Relaxed structures: P21/c GeS2(001) on Fd-3m C(111)

1 cell of GeS2(001) on 20 of C(111), with [100] along [2-31]; the film is strained by +4.0% and −2.6% in the plane and −0.2% along its normal. The learned potential PET-MAD placed the film on the substrate, for up to three pairs of terminations. DFT then relaxed up to 6 Å on each side of the interface, with the rest of the substrate held and the rest of the film rigid, and the same atoms of each slab alone.

The strained slab of P21/c GeS2(001) alone (32 Ge and 64 S atoms), relaxed in r2SCAN+rVV10:
96
Lattice="-1.2582 6.5379 0 -16.357 -2.1793 0 0 0 34.56" pbc="T T F"
S -8.757 1.712 6.848
S -9.392 5.002 6.869
S -4.842 0.171 7.146
S -12.554 2.558 7.056
S -15.954 1.338 7.299
S -1.193 -0.126 7.409
S -13.989 -1.758 8.213
Ge -14.441 2.686 8.242
S -3.008 2.973 8.248
Ge -8.788 0.025 8.29
Ge -3.048 0.756 8.331
Ge -8.791 3.393 8.273
Ge -16.043 -2.076 9.038
S -10.871 -0.285 9.045
Ge -11.716 1.794 8.992
Ge -0.967 3.289 9.029
Ge -5.488 -0.636 9.129
S -6.8 3.686 9.202
S -10.232 3.168 9.934
S -7.375 0.219 10.007
S -13.607 1.903 10.17
S -3.701 -0.044 10.315
S -16.663 -0.48 10.43
S -17.247 2.774 10.474
S -11.389 1.176 12.697
S -12.038 4.479 12.656
S -7.993 2.937 12.764
S -14.405 -1.167 12.96
S -4.3 2.782 12.982
S -2.706 6.323 13.137
Ge -6.194 3.587 13.912
S -6.192 5.806 13.854
S -0.804 3.217 14.023
Ge -16.316 -1.049 14.115
Ge -10.686 -0.396 14.103
Ge -11.985 2.786 14.085
Ge -2.914 2.946 14.722
S -8.618 -0.092 14.842
Ge -8.59 2.124 14.757
Ge -4.189 6.092 14.763
Ge -14.839 4.611 14.907
S -14.028 2.512 14.971
S -10.456 2.982 15.689
S -12.034 -0.612 15.852
S -6.779 2.757 15.904
S -15.483 -1.782 16.066
S -2.957 1.253 16.16
S -3.611 4.47 16.167
S -8.739 1.463 18.4
S -9.337 4.785 18.399
S -12.568 2.316 18.495
S -4.9 -0.041 18.658
S -16.003 1.145 18.702
S -2.485 6.275 18.866
S -15.278 4.562 19.591
Ge -14.469 2.465 19.657
S -3.058 2.813 19.717
Ge -8.784 -0.228 19.84
Ge -3.09 0.596 19.805
Ge -8.756 3.16 19.798
Ge -11.739 1.585 20.448
S -10.896 -0.505 20.538
Ge -0.99 3.112 20.455
Ge -17.321 4.288 20.478
S -6.752 3.452 20.707
Ge -6.743 5.669 20.65
S -10.245 2.933 21.418
S -7.384 -0.063 21.568
S -13.649 1.705 21.607
S -3.69 -0.215 21.799
S -0.297 1.54 21.866
S -17.255 2.593 21.905
S -11.378 1.016 24.133
S -12.053 4.302 24.087
S -7.984 2.756 24.244
S -14.433 -1.367 24.392
S -4.309 2.496 24.553
S -2.709 6.086 24.626
Ge -6.198 3.352 25.43
S -6.145 5.569 25.358
Ge -10.718 -0.574 25.534
Ge -11.998 2.614 25.523
S -0.813 3.001 25.515
Ge -16.326 -1.257 25.57
Ge -8.636 1.958 26.229
S -8.675 -0.26 26.312
S -14.052 2.296 26.348
Ge -2.896 2.69 26.27
Ge -14.859 4.391 26.321
Ge -4.153 5.862 26.287
S -10.491 2.842 27.151
S -12.088 -0.801 27.264
S -6.841 2.545 27.412
S -15.486 -2.021 27.506
S -2.929 1.004 27.712
S -3.552 4.254 27.689
